Relaxed structures: Pna21 ZnSiN2(100) on P63mc GaN(10-10)

1 cell of ZnSiN2(100) on 2 of GaN(10-10), with [001] along [0001]; the film is strained by +3.3% and +1.9% in the plane and −1.3% along its normal. The learned potential PET-MAD placed the film on the substrate, for up to three pairs of terminations. DFT then relaxed up to 6 Å on each side of the interface, with the rest of the substrate held and the rest of the film rigid, and the same atoms of each slab alone.

The strained slab of Pna21 ZnSiN2(100) alone (28 N, 14 Si and 14 Zn atoms), relaxed in r2SCAN+rVV10:
56
Lattice="0 5.1828 0 -6.3647 0 0 0 0 30.24" pbc="T T F"
N -4.659 3.2 6.887
Zn -4.758 5.082 7.112
N -1.782 3.509 7.191
Si -1.68 5.144 7.385
N -3.055 0.921 7.578
Zn -6.359 2.674 7.633
Si -3.265 2.712 7.683
N -0.185 0.599 7.905
N -3.341 3.133 9.438
Zn -3.232 0.031 9.621
Si -6.355 0.061 9.611
N -6.195 3.502 9.705
N -4.958 0.903 10.227
Si -4.785 2.68 10.32
Zn -1.582 2.668 10.359
N -1.43 0.568 10.484
N -4.609 3.16 12
Zn -4.776 0.07 12.112
Si -1.603 0.069 12.164
N -1.772 3.479 12.264
N -3.009 0.893 12.809
Si -3.184 2.66 12.91
Zn -0.016 2.659 12.967
N -0.18 0.561 13.078
N -3.362 3.152 14.58
Zn -3.197 0.066 14.69
Si -0.001 0.07 14.748
N -6.191 3.484 14.847
N -4.953 0.889 15.393
Si -4.785 2.66 15.493
Zn -1.592 2.659 15.547
N -1.426 0.568 15.658
N -4.609 3.16 17.163
Zn -4.776 0.07 17.275
Si -1.603 0.069 17.327
N -1.772 3.479 17.427
N -3.009 0.893 17.972
Si -3.184 2.66 18.073
Zn -0.016 2.659 18.13
N -0.18 0.561 18.241
N -3.359 3.162 19.753
Zn -3.205 0.081 19.873
Si -0.001 0.086 19.918
N -6.194 3.49 20.011
N -4.955 0.905 20.53
Si -4.8 2.649 20.625
Zn -1.559 2.626 20.618
N -1.448 0.539 20.797
N -4.611 3.183 22.335
Si -1.528 0.111 22.547
Zn -4.801 0.075 22.604
N -1.734 3.498 22.656
Si -3.113 2.542 22.841
N -3.012 0.906 23.036
Zn -0.037 2.472 23.129
N -0.137 0.595 23.352
